Relaxed surfaces of CaPt2Be2 (I4/mmm)

Miller indices refer to the conventional cell with roughly a = 4.0 Å, c = 9.3 Å. A slab's termination, or an adsorbate's site, needn't be the most stable one. Unless it was free, the lattice is the bulk crystal's, which may come from another functional.

A (001) slab (12 Be, 6 Ca and 12 Pt atoms), relaxed in LDA:
30
Lattice="5.5917 0 0 0 5.5917 0 0 0 29.1362" pbc="T T F"
Ca 0 0 7.701
Be 2.796 0 8.851
Be 0 2.796 8.853
Pt 1.414 1.414 9.819
Pt 4.177 1.414 9.819
Pt 1.414 4.178 9.819
Pt 4.177 4.178 9.819
Be 0 0 10.903
Be 2.796 2.796 10.965
Ca 2.796 0 12.198
Ca 0 2.796 12.192
Be 0 0 13.473
Be 2.796 2.796 13.478
Pt 1.397 1.398 14.568
Pt 4.195 1.398 14.568
Pt 1.397 4.194 14.568
Pt 4.195 4.194 14.568
Be 2.796 0 15.658
Be 0 2.796 15.663
Ca 0 0 16.944
Ca 2.796 2.796 16.938
Be 2.796 0 18.171
Be 0 2.796 18.233
Pt 1.414 1.382 19.317
Pt 4.177 1.382 19.317
Pt 1.414 4.21 19.317
Pt 4.177 4.21 19.317
Be 0 0 20.284
Be 2.796 2.796 20.286
Ca 0 2.796 21.436

A (001) slab (6 Be, 3 Ca and 6 Pt atoms), relaxed in LDA with the first 5 atoms held:
15
Lattice="3.9539 0 0 0 3.9539 0 0 0 27.8906" pbc="T T F"
Ca 1.977 1.977 12.215
Be 0 0 13.461
Pt 1.977 0 14.568
Pt 0 1.977 14.568
Be 1.977 1.977 15.675
Ca 0 0 7.608
Be 1.977 1.977 8.779
Pt 1.977 0 9.847
Pt 0 1.977 9.847
Be 0 0 10.998
Ca 0 0 16.929
Be 1.977 1.977 18.216
Pt 1.977 0 19.283
Pt 0 1.977 19.283
Be 0 0 20.208

A (105) slab (24 Be, 12 Ca and 24 Pt atoms), relaxed in LDA:
60
Lattice="7.9078 0 0 -1.977 10.9476 0 0 0 25.2166" pbc="T T F"
Ca 0 0.155 7.65
Be 2.016 2.501 7.911
Be 5.889 2.493 7.905
Pt 5.92 4.65 8.208
Pt 1.987 4.657 8.218
Pt -0.001 2.766 8.67
Pt 3.953 2.773 8.801
Be -0.002 5.106 8.956
Be 3.955 5.076 9.045
Ca 1.987 7.34 9.203
Ca 5.92 7.301 9.234
Pt 2 0.985 9.581
Pt 5.906 0.985 9.58
Be 0.024 9.734 9.572
Be 3.929 9.734 9.571
Pt 5.93 10.12 10.411
Be -0.001 1.457 10.505
Pt 1.977 10.167 10.458
Be 3.953 1.47 10.606
Ca 1.97 3.802 10.899
Ca 5.937 3.799 10.898
Be 0.002 6.134 11.176
Be 3.952 6.134 11.19
Pt 0.003 8.367 11.317
Pt 3.951 8.372 11.323
Pt 1.976 6.611 12.202
Pt 5.932 6.602 12.21
Be 1.976 8.882 12.313
Be 5.933 8.852 12.302
Ca 1.96 0.236 12.609
Ca 5.948 0.239 12.608
Be 3.955 2.541 12.904
Be -0.002 2.57 12.915
Pt -0.001 4.82 13.006
Pt 3.955 4.811 13.014
Pt 1.98 3.05 13.893
Pt 5.928 3.055 13.899
Be 1.979 5.288 14.026
Be 5.928 5.289 14.041
Ca -0.006 7.624 14.318
Ca 3.961 7.621 14.318
Be 1.978 9.952 14.611
Be 5.931 9.965 14.711
Pt 0.001 1.302 14.805
Pt 3.954 1.256 14.759
Be 2.002 1.688 15.646
Be 5.906 1.688 15.645
Pt 0.025 10.438 15.637
Pt 3.931 10.438 15.635
Ca 0.011 4.122 15.982
Ca 3.944 4.082 16.014
Be 1.975 6.347 16.172
Be 5.933 6.316 16.261
Pt 1.978 8.649 16.416
Pt 5.932 8.656 16.547
Pt 0.011 6.773 17.009
Pt 3.943 6.765 16.999
Be 0.042 8.929 17.312
Be 3.914 8.921 17.306
Ca 0 0.32 17.567

A (103) slab (12 Be, 6 Ca and 12 Pt atoms), relaxed in LDA:
30
Lattice="3.9539 0 0 -1.977 7.5707 0 0 0 28.536" pbc="T T F"
Pt 1.977 1.617 7.784
Be 0 7.009 7.942
Ca 1.977 4.469 8.118
Be 0 2.211 8.446
Pt 1.977 7.443 8.688
Pt 0 5.889 9.923
Be 0 3.692 10.341
Ca 1.977 1.361 10.574
Be 1.977 6.614 10.775
Pt 1.977 4.384 11.21
Pt 0 2.833 12.428
Be 0 0.597 12.785
Ca 0 5.844 13.02
Be 1.977 3.517 13.304
Pt 1.977 1.284 13.653
Pt 1.977 7.316 14.883
Be 1.977 5.084 15.232
Ca 0 2.756 15.516
Be 1.977 0.433 15.751
Pt 0 5.768 16.108
Pt 1.977 4.217 17.326
Be 1.977 1.987 17.761
Ca 1.977 7.24 17.962
Be 0 4.909 18.195
Pt 0 2.712 18.613
Pt 1.977 1.157 19.848
Be 0 6.39 20.09
Ca 1.977 4.132 20.418
Be 0 1.591 20.594
Pt 1.977 6.984 20.752

A (116) slab (16 Be, 8 Ca and 16 Pt atoms), relaxed in LDA:
40
Lattice="5.5917 0 0 0 9.6172 0 0 0 25.1586" pbc="T T F"
Be 0 3.22 7.739
Pt 1.457 4.815 7.89
Pt 4.134 4.815 7.89
Ca 0 9.54 7.92
Be 0 6.38 8.217
Be 2.796 0.529 8.976
Pt 1.419 2.222 9.101
Pt 4.172 2.222 9.101
Ca 2.796 7.054 9.164
Be 2.796 4.031 9.47
Be 0 7.628 10.194
Ca 0 4.592 10.469
Pt 1.398 9.386 10.53
Pt 4.194 9.386 10.53
Be 0 1.563 10.735
Be 2.796 5.207 11.621
Ca 2.796 2.158 11.891
Pt 1.394 6.964 11.887
Pt 4.198 6.964 11.887
Be 2.796 8.712 12.188
Be 0 2.799 12.971
Pt 1.402 4.547 13.271
Pt 4.19 4.547 13.271
Ca 0 9.353 13.267
Be 0 6.304 13.537
Be 2.796 0.331 14.424
Pt 1.398 2.125 14.629
Pt 4.194 2.125 14.629
Ca 2.796 6.919 14.689
Be 2.796 3.883 14.964
Be 0 7.48 15.689
Ca 0 4.457 15.995
Pt 1.376 9.289 16.058
Pt 4.215 9.289 16.058
Be 0 1.365 16.183
Be 2.796 5.131 16.942
Ca 2.796 1.971 17.238
Pt 1.339 6.696 17.269
Pt 4.253 6.696 17.269
Be 2.796 8.291 17.42
